Relaxed structures from a DFT study of self-trapped holes (a peroxide at charge +2) in amorphous In-Zn oxide (In:Zn = 5:1)

They can include metastable forms and reference structures, such as a clean host or a free molecule. Learned potentials proposed many of the starting structures, and made any amorphous part.

A periodic cell (In60O102Zn12, charge +2), relaxed in r2SCAN:
174
Lattice="13.2354 0 0 0 13.2354 0 0 0 13.2354" pbc="T T T"
O 10.961 2.981 0.088
O 3.368 4.244 0.224
O 5.643 0.415 0.283
In 6.68 6.128 0.345
Zn 13.206 6.36 0.373
O 0.755 11.704 0.456
In 7.761 13.166 0.48
O 8.361 1.946 0.627
In 12.88 3.071 0.83
O 4.751 6.939 0.818
O 9.006 8.552 0.787
O 11.248 10.504 0.829
O 6.564 4.043 1.121
In 4.11 9.058 1.097
O 1.659 6.34 1.244
O 11.194 6.257 1.168
In 11.109 8.471 1.239
O 0.127 1.016 1.289
Zn 4.781 3.456 1.49
O 4.094 11.302 1.517
In 12.09 12.342 1.472
O 3.441 1.923 1.591
O 6.251 9.399 1.748
O 1.911 9.485 1.679
Zn 2.389 4.719 2
In 1.975 11.517 2.155
O 10.433 0.061 2.266
O 7.64 12.232 2.337
O 0.933 3.594 2.437
In 7.759 2.968 2.471
O 6.969 6.599 2.477
In 8.033 8.41 2.576
O 11.476 3.592 2.767
In 1.392 7.695 2.785
In 1.542 1.613 2.859
O 4.111 4.696 2.909
O 12.452 8.196 2.924
In 10.482 5.515 2.975
In 4.954 6.551 3.042
In 6.068 11.067 3.084
In 4.321 0.793 3.152
O 3.538 8.043 3.179
O 13.196 11.789 3.231
O 2.475 13.037 3.343
In 10.799 1.743 3.453
O 5.884 2.316 3.479
O 8.728 4.526 3.454
O 9.48 7.329 3.728
In 9.341 12.239 3.749
O 8.699 1.673 3.821
O 10.43 10.468 3.93
O 12.981 1.687 4.053
In 12.521 10.006 4.122
O 7.658 9.674 4.187
O 0.998 5.834 4.304
O 3.117 2.139 4.411
In 12.95 3.86 4.379
O 5.448 12.777 4.365
Zn 4.448 3.548 4.474
In 7.882 6.038 4.607
O 1.127 8.771 4.635
O 4.951 10.09 4.59
In 7.009 0.985 4.866
O 11.45 5.443 4.866
O 5.894 6.675 5.017
In 3.123 9.137 5.012
O 10.785 0.246 5.066
In 12.726 7.102 5.139
In 12.873 13.103 5.09
In 9.559 9.116 5.282
O 8.049 12.487 5.392
In 6.297 8.7 5.608
O 3.83 4.772 5.795
O 11.618 8.713 5.757
O 13.055 11.143 5.901
Zn 5.009 11.487 6.041
O 8.217 7.752 6.12
Zn 2.336 1.974 6.152
O 11.302 3.033 6.183
O 0.912 3.479 6.212
In 1.876 5.362 6.226
O 1.283 0.383 6.266
Zn 10.201 4.606 6.296
O 6.444 2.312 6.391
O 8.191 4.962 6.414
O 4.071 8.052 6.537
O 3.153 10.656 6.568
In 10.239 1.288 6.839
In 4.827 6.104 7.008
O 0.277 6.532 7.012
O 6.533 10.128 7.035
In 1.567 11.834 7.146
O 9.806 10.316 7.22
In 7.975 11.664 7.338
In 11.963 10.045 7.379
O 5.615 12.555 7.567
O 12.104 0.839 7.753
In 5.293 1.316 7.765
In 12.854 2.802 7.79
O 3.366 1.979 7.862
In 7.258 3.651 7.872
O 10.315 5.783 7.907
In 8.35 6.677 7.89
O 8.998 0.11 8.008
Zn 3.637 9.267 7.984
O 2.84 5.682 8.115
O 9.237 2.87 8.18
O 6.184 7.145 8.273
O 5.303 4.479 8.508
O 0.015 11.273 8.524
In 12.15 6.433 8.556
Zn 6.675 9.173 8.825
O 11.548 8.565 8.875
O 2.781 12.281 8.972
In 3.304 3.817 9.129
Zn 4.757 11.774 9.183
O 6.628 1.906 9.316
O 1.245 2.767 9.261
O 12.155 4.219 9.281
O 7.924 5.163 9.369
O 8.391 8.107 9.446
O 2.313 8.976 9.421
O 4.921 9.847 9.359
In 9.674 9.768 9.366
O 7.801 10.865 9.387
In 11.912 12.96 9.525
In 9.966 4.343 9.612
In 8.731 1.359 9.67
In 2.164 6.883 9.684
In 2.288 0.946 9.797
In 5.973 5.903 10.059
In 1.384 10.973 10.12
O 0.146 6.769 10.213
O 10.643 11.447 10.168
O 10.797 1.308 10.279
O 0.559 13.102 10.498
O 3.791 2.289 10.568
O 4.19 6.967 10.671
Zn 5.541 1.294 10.824
O 2.317 5.019 10.814
O 5.465 12.561 10.843
In 0.437 4.026 10.869
O 10.557 6.029 10.922
Zn 7.423 11.989 10.878
In 12.175 8.327 10.971
O 9.033 3.099 11.131
In 3.968 9.091 11.071
O 13.139 10.131 11.304
In 8.91 7.238 11.4
O 10.193 8.986 11.442
O 8.245 0.436 11.558
O 2.715 10.758 11.729
O 5.983 4.872 11.851
O 7.011 7.695 12.075
O 2.78 0.31 12.164
In 10.521 11.061 12.213
In 10.172 1.422 12.281
O 0.951 2.449 12.302
In 7.467 3.457 12.47
O 5.209 10.019 12.535
In 0.625 0.269 12.554
O 12.799 4.778 12.638
In 3.367 6.13 12.583
O 2.744 8.205 12.616
O 8.268 11.281 12.616
In 4.233 12.031 12.628
In 3.138 2.321 12.675
O 11.475 12.994 12.689
O 5.521 1.698 12.766
In 10.616 4.953 12.784
O 8.586 5.437 12.856
In 1.099 9.652 12.953
O 12.733 8.127 13.054
In 7.219 9.54 13.07

A periodic cell (In60O102Zn12, charge +2), relaxed in HSE06:
174
Lattice="13.2354 0 0 0 13.2354 0 0 0 13.2354" pbc="T T T"
O 10.959 2.99 0.075
O 3.372 4.263 0.194
O 5.629 0.408 0.252
In 6.689 6.141 0.342
Zn 13.199 6.364 0.374
O 0.73 11.704 0.423
In 7.726 13.173 0.476
O 8.348 1.939 0.63
In 12.873 3.057 0.813
O 4.763 6.97 0.809
O 9.029 8.602 0.839
O 11.242 10.512 0.816
O 6.573 4.046 1.114
In 4.123 9.101 1.087
O 11.182 6.261 1.19
In 11.126 8.485 1.234
O 0.134 1.014 1.267
O 1.635 6.358 1.275
O 3.978 11.282 1.383
Zn 4.782 3.481 1.476
In 12.087 12.341 1.451
O 3.448 1.948 1.584
O 1.87 9.488 1.667
O 6.262 9.464 1.782
Zn 2.381 4.725 1.972
In 1.957 11.525 2.104
O 10.502 0.071 2.335
O 7.706 12.242 2.34
O 0.926 3.585 2.406
In 7.753 2.97 2.471
O 6.954 6.619 2.455
In 8.034 8.392 2.588
In 1.545 1.621 2.838
O 11.47 3.594 2.795
In 1.39 7.732 2.775
O 4.11 4.728 2.889
O 12.451 8.215 2.925
In 10.475 5.511 2.989
In 4.952 6.579 3.026
In 4.32 0.805 3.147
O 3.546 8.072 3.165
In 6.239 11.054 3.216
O 13.193 11.771 3.213
O 2.481 13.048 3.273
O 8.704 4.548 3.43
In 10.805 1.761 3.496
O 5.889 2.312 3.474
O 8.704 1.695 3.825
O 9.457 7.312 3.757
In 9.397 12.252 3.771
O 12.996 1.695 4.046
O 10.435 10.466 3.979
In 12.523 9.996 4.128
O 7.673 9.637 4.21
O 0.977 5.795 4.337
O 5.467 12.785 4.326
O 3.112 2.132 4.403
Zn 4.401 3.571 4.447
In 12.966 3.868 4.367
In 7.879 6.031 4.622
O 1.149 8.747 4.638
O 4.98 10.091 4.616
In 7.023 0.986 4.853
O 11.449 5.442 4.868
O 5.908 6.683 4.999
In 3.144 9.13 5.006
In 12.884 13.082 5.029
O 10.808 0.268 5.104
In 12.739 7.087 5.153
In 9.576 9.086 5.295
O 8.036 12.459 5.359
In 6.301 8.685 5.646
O 3.812 4.808 5.777
O 11.634 8.695 5.763
O 13.037 11.139 5.89
Zn 2.312 1.951 6.146
O 8.222 7.752 6.145
Zn 4.992 11.486 6.052
O 1.277 0.345 6.216
O 11.303 3.03 6.23
O 0.9 3.466 6.226
In 1.858 5.338 6.247
Zn 10.218 4.615 6.316
O 6.475 2.284 6.396
O 8.199 4.961 6.417
O 4.1 8.055 6.525
O 3.126 10.642 6.56
In 10.279 1.288 6.888
In 4.814 6.1 7.005
O 0.26 6.505 7.025
O 6.562 10.137 7.037
In 1.548 11.826 7.133
O 9.821 10.308 7.226
In 8.012 11.655 7.322
In 11.965 10.039 7.374
O 5.568 12.569 7.558
O 12.118 0.859 7.828
In 5.289 1.326 7.752
O 3.372 1.99 7.846
In 12.855 2.815 7.815
In 7.268 3.639 7.86
O 10.312 5.782 7.937
In 8.345 6.667 7.9
O 8.98 0.124 7.99
Zn 3.634 9.257 7.978
O 2.836 5.674 8.118
O 9.232 2.866 8.207
O 6.178 7.119 8.264
O 5.293 4.461 8.49
O 0.028 11.249 8.509
In 12.142 6.435 8.57
Zn 6.687 9.193 8.829
O 11.542 8.569 8.874
O 2.75 12.296 8.961
In 3.291 3.803 9.121
Zn 4.731 11.774 9.171
O 6.614 1.896 9.303
O 1.247 2.758 9.272
O 12.157 4.215 9.308
O 7.91 5.149 9.351
O 8.39 8.106 9.446
O 2.328 8.945 9.415
O 4.92 9.843 9.352
In 9.681 9.764 9.37
O 7.83 10.874 9.379
In 9.954 4.337 9.625
In 11.902 12.961 9.571
In 8.708 1.351 9.672
In 2.158 6.871 9.687
In 2.275 0.942 9.818
In 5.957 5.864 10.029
In 1.391 10.962 10.097
O 0.136 6.797 10.203
O 10.672 11.418 10.188
O 10.752 1.28 10.299
O 0.546 13.095 10.514
O 3.777 2.29 10.564
O 4.201 6.953 10.672
Zn 5.534 1.29 10.822
O 2.304 5.024 10.799
O 5.444 12.554 10.831
In 0.442 4.023 10.88
O 10.525 6.003 10.935
Zn 7.397 11.981 10.877
In 12.177 8.352 10.965
O 9.014 3.094 11.132
In 3.978 9.08 11.063
O 13.189 10.102 11.286
In 8.915 7.244 11.392
O 10.194 8.981 11.441
O 8.219 0.434 11.555
O 2.725 10.745 11.685
O 6.019 4.897 11.845
O 2.775 0.322 12.143
O 7.067 7.718 12.132
In 10.467 11.073 12.231
In 10.14 1.433 12.289
O 0.958 2.452 12.302
In 7.494 3.493 12.483
O 5.226 9.996 12.517
In 0.645 0.271 12.554
O 12.797 4.775 12.643
In 3.401 6.149 12.575
O 2.756 8.205 12.609
O 8.246 11.288 12.622
In 4.212 12.017 12.594
In 3.142 2.325 12.673
O 11.404 12.997 12.71
O 5.504 1.671 12.767
In 10.622 4.967 12.804
O 8.597 5.435 12.88
In 1.115 9.64 12.936
O 12.724 8.13 13.045
In 7.221 9.554 13.111

A periodic cell (In60O102Zn12, charge +1, net moment 1 μB), relaxed in r2SCAN:
174
Lattice="13.2354 0 0 0 13.2354 0 0 0 13.2354" pbc="T T T"
O 10.954 2.977 0.109
O 3.389 4.299 0.178
In 6.734 6.171 0.373
Zn 13.224 6.334 0.358
O 0.74 11.692 0.443
In 7.629 13.138 0.527
O 8.338 1.891 0.647
O 5.537 0.04 0.733
In 12.892 3.045 0.821
O 4.79 6.952 0.84
O 9.028 8.546 0.804
O 11.268 10.486 0.866
O 6.631 4.107 1.142
In 4.102 9.023 1.115
O 11.196 6.239 1.17
O 0.174 1.012 1.281
O 1.639 6.334 1.27
In 11.131 8.452 1.255
Zn 4.836 3.501 1.432
O 3.461 2.02 1.515
O 3.957 11.13 1.491
In 12.108 12.357 1.463
O 1.775 9.424 1.707
O 6.288 9.412 1.778
Zn 2.421 4.706 1.929
In 1.932 11.455 2.17
O 10.539 0.096 2.367
O 0.962 3.59 2.41
O 7.782 12.164 2.384
In 7.798 2.951 2.467
O 6.988 6.614 2.516
In 8.071 8.41 2.597
In 4.525 0.62 2.686
O 11.507 3.595 2.778
In 1.368 7.651 2.819
In 1.649 1.621 2.853
O 4.133 4.691 2.88
In 10.514 5.513 2.992
O 12.422 8.153 2.98
In 4.962 6.543 3.059
O 3.533 8.032 3.181
In 6.224 11.019 3.182
O 13.224 11.771 3.248
O 2.624 13.046 3.156
O 5.905 2.249 3.366
O 8.758 4.518 3.455
In 10.826 1.78 3.554
O 9.504 7.318 3.752
In 9.408 12.264 3.8
O 8.719 1.675 3.863
O 13.032 1.679 4.04
O 10.452 10.464 3.985
In 12.532 9.981 4.143
O 7.68 9.638 4.235
In 13.021 3.864 4.328
O 0.998 5.834 4.317
O 5.453 12.751 4.259
O 3.096 2.114 4.379
Zn 4.413 3.473 4.4
In 7.897 6.024 4.607
O 4.983 10.066 4.62
O 1.13 8.75 4.668
In 6.971 0.964 4.817
O 11.47 5.413 4.887
O 5.906 6.658 5.03
In 3.134 9.129 5.005
O 10.812 0.232 5.136
In 12.891 13.088 5.059
In 12.719 7.084 5.182
In 9.575 9.105 5.321
O 8.036 12.484 5.406
O 3.837 4.751 5.744
In 6.297 8.671 5.662
O 11.626 8.699 5.806
O 13.052 11.133 5.915
Zn 4.976 11.517 5.996
Zn 2.332 1.952 6.097
O 8.233 7.728 6.131
O 11.268 2.982 6.179
O 0.897 3.476 6.2
In 1.888 5.339 6.217
O 1.266 0.369 6.274
Zn 10.205 4.578 6.294
O 6.43 2.297 6.353
O 8.194 4.937 6.411
O 4.082 8.046 6.537
O 3.143 10.658 6.55
In 10.234 1.258 6.9
In 4.831 6.077 6.975
O 0.283 6.499 7.043
O 6.561 10.11 7.064
O 9.807 10.315 7.247
In 1.55 11.819 7.154
In 11.961 10.05 7.41
In 7.966 11.66 7.35
O 5.579 12.544 7.543
In 5.269 1.313 7.732
O 3.344 1.978 7.813
In 12.843 2.806 7.776
O 12.088 0.854 7.851
In 7.253 3.622 7.854
O 10.313 5.754 7.909
In 8.36 6.656 7.895
Zn 3.647 9.275 7.975
O 8.985 0.087 8.06
O 2.859 5.688 8.084
O 9.225 2.849 8.211
O 6.191 7.139 8.239
O 5.304 4.472 8.485
O 0.008 11.279 8.546
In 12.138 6.409 8.58
Zn 6.681 9.17 8.847
O 11.537 8.55 8.891
O 2.77 12.277 8.967
In 3.295 3.81 9.085
O 1.231 2.772 9.232
Zn 4.751 11.791 9.197
O 6.604 1.892 9.277
O 12.142 4.204 9.291
O 7.912 5.146 9.363
O 2.311 8.983 9.401
In 9.67 9.768 9.393
O 4.921 9.86 9.353
O 7.799 10.857 9.413
O 8.39 8.093 9.451
In 9.95 4.318 9.637
In 11.887 12.982 9.622
In 8.691 1.352 9.713
In 2.162 6.888 9.65
In 2.261 0.948 9.753
In 5.973 5.916 10.022
In 1.383 10.97 10.13
O 0.154 6.76 10.218
O 10.649 11.429 10.213
O 10.732 1.303 10.367
O 3.765 2.261 10.487
O 0.564 13.104 10.539
O 4.193 7.005 10.609
Zn 5.555 1.288 10.844
O 2.342 5.015 10.76
In 0.456 4.026 10.863
O 10.566 6.02 10.91
Zn 7.402 11.978 10.897
O 5.454 12.568 10.869
In 12.165 8.314 10.979
In 3.972 9.116 11.073
O 8.967 3.107 11.165
O 13.16 10.094 11.303
In 8.913 7.232 11.407
O 10.184 8.981 11.459
O 8.134 0.446 11.582
O 2.713 10.756 11.735
O 5.926 5 11.868
O 7.026 7.725 12.09
O 2.85 0.321 12.187
O 1.002 2.462 12.288
In 10.475 11.055 12.271
In 10.075 1.41 12.373
In 7.352 3.446 12.451
In 3.499 6.136 12.512
O 5.233 10.015 12.525
In 0.744 0.28 12.588
O 5.564 2.142 12.569
In 3.219 2.365 12.611
O 12.793 4.758 12.626
O 2.784 8.191 12.629
O 8.257 11.288 12.638
In 4.25 12.006 12.692
O 11.373 12.979 12.736
In 10.609 4.939 12.786
O 8.592 5.472 12.819
O 12.725 8.097 13.05
In 1.101 9.624 12.959
In 7.223 9.548 13.095

A periodic cell (In60O102Zn12, charge +1, net moment 1 μB), relaxed in HSE06:
174
Lattice="13.2354 0 0 0 13.2354 0 0 0 13.2354" pbc="T T T"
O 10.944 2.984 0.094
O 3.391 4.327 0.15
In 6.749 6.186 0.381
Zn 13.219 6.332 0.361
O 0.717 11.702 0.421
In 7.625 13.118 0.549
O 8.31 1.882 0.643
In 12.873 3.018 0.807
O 4.807 6.96 0.836
O 5.569 13.172 0.752
O 9.062 8.588 0.859
O 11.285 10.481 0.856
O 6.641 4.114 1.129
In 4.147 9.021 1.099
O 11.189 6.234 1.193
O 0.186 1.009 1.255
O 1.62 6.348 1.294
In 11.158 8.457 1.264
Zn 4.839 3.545 1.432
O 3.835 11.054 1.399
In 12.102 12.36 1.442
O 3.505 2.055 1.488
O 1.615 9.438 1.741
O 6.31 9.456 1.805
Zn 2.411 4.715 1.911
In 1.9 11.454 2.151
O 10.607 0.09 2.446
O 0.957 3.574 2.368
O 7.862 12.154 2.401
In 7.789 2.949 2.462
O 6.976 6.637 2.506
In 4.583 0.58 2.566
In 8.083 8.398 2.616
In 1.672 1.625 2.837
O 11.499 3.585 2.8
In 1.358 7.669 2.824
O 4.13 4.727 2.87
In 10.502 5.497 3.002
O 12.403 8.141 3.015
O 2.671 13.067 3.044
In 4.964 6.569 3.062
O 3.539 8.06 3.149
O 13.224 11.767 3.246
O 5.906 2.223 3.329
In 6.336 11.023 3.252
O 8.727 4.535 3.43
In 10.828 1.788 3.599
O 9.486 7.292 3.782
In 9.457 12.255 3.832
O 8.721 1.696 3.859
O 13.046 1.683 4.035
O 10.472 10.453 4.034
In 12.549 9.97 4.15
O 5.47 12.752 4.212
In 13.045 3.864 4.298
O 0.983 5.812 4.329
O 7.709 9.609 4.258
O 3.013 2.168 4.392
Zn 4.35 3.486 4.377
In 7.893 6.019 4.62
O 5.013 10.066 4.629
O 1.155 8.734 4.675
In 6.978 0.96 4.786
O 11.469 5.395 4.883
O 5.919 6.676 5.021
In 3.159 9.124 4.991
In 12.892 13.075 5.021
O 10.828 0.246 5.179
In 12.71 7.064 5.179
In 9.599 9.071 5.337
O 8.032 12.471 5.388
O 3.815 4.795 5.729
In 6.313 8.675 5.686
O 11.642 8.678 5.824
O 13.034 11.128 5.91
Zn 4.943 11.546 5.961
Zn 2.271 1.948 6.108
O 1.255 0.33 6.244
O 11.247 2.97 6.233
O 0.858 3.485 6.214
In 1.865 5.328 6.229
O 8.239 7.725 6.155
O 6.439 2.284 6.33
Zn 10.212 4.585 6.307
O 8.193 4.935 6.413
O 4.103 8.055 6.523
O 3.125 10.649 6.53
In 10.26 1.245 6.95
In 4.816 6.083 6.968
O 0.258 6.479 7.04
O 6.604 10.109 7.075
In 1.532 11.796 7.137
O 9.826 10.306 7.26
In 8.005 11.646 7.335
In 11.966 10.043 7.412
O 5.518 12.554 7.516
In 5.256 1.319 7.682
O 3.338 1.985 7.808
In 12.816 2.828 7.792
In 7.252 3.608 7.838
O 12.097 0.871 7.923
O 10.306 5.757 7.931
In 8.347 6.648 7.905
Zn 3.651 9.274 7.966
O 8.965 0.092 8.053
O 2.848 5.689 8.083
O 9.209 2.841 8.236
O 6.178 7.114 8.24
O 5.284 4.46 8.472
O 0.033 11.245 8.539
In 12.129 6.42 8.582
O 11.535 8.553 8.898
Zn 6.697 9.193 8.857
O 2.742 12.293 8.948
In 3.28 3.809 9.082
O 6.58 1.882 9.231
O 1.219 2.782 9.222
Zn 4.729 11.792 9.18
O 12.134 4.209 9.31
O 7.893 5.13 9.344
O 2.334 8.959 9.401
In 9.68 9.766 9.402
O 4.922 9.86 9.35
O 7.831 10.866 9.414
O 8.391 8.09 9.454
In 9.936 4.32 9.634
In 2.231 0.962 9.699
In 8.666 1.346 9.713
In 2.156 6.882 9.651
In 11.886 12.985 9.674
In 5.95 5.884 9.995
In 1.402 10.967 10.12
O 0.146 6.783 10.201
O 10.7 11.393 10.238
O 10.691 1.268 10.386
O 3.722 2.252 10.491
O 4.19 6.999 10.628
O 0.575 13.111 10.558
O 2.324 5.013 10.74
Zn 5.522 1.268 10.781
In 0.45 4.029 10.861
O 10.535 5.993 10.922
Zn 7.381 11.976 10.899
O 5.435 12.564 10.856
In 12.176 8.339 10.976
In 3.978 9.121 11.071
O 8.972 3.108 11.152
O 13.225 10.063 11.296
In 8.923 7.237 11.398
O 10.189 8.973 11.458
O 8.094 0.456 11.569
O 2.735 10.762 11.706
O 5.97 5.026 11.856
O 7.087 7.742 12.153
O 2.897 0.335 12.252
O 0.996 2.463 12.274
In 10.432 11.051 12.294
In 10.036 1.418 12.375
O 5.589 2.284 12.441
In 7.43 3.529 12.453
In 3.517 6.167 12.518
O 5.264 9.993 12.512
In 0.824 0.273 12.599
In 3.169 2.394 12.608
O 12.796 4.748 12.629
O 8.247 11.292 12.642
O 2.809 8.213 12.659
In 4.269 11.985 12.705
In 10.626 4.953 12.798
O 8.609 5.466 12.844
O 11.245 12.969 12.784
O 12.714 8.09 13.038
In 1.115 9.623 12.968
In 7.24 9.561 13.135
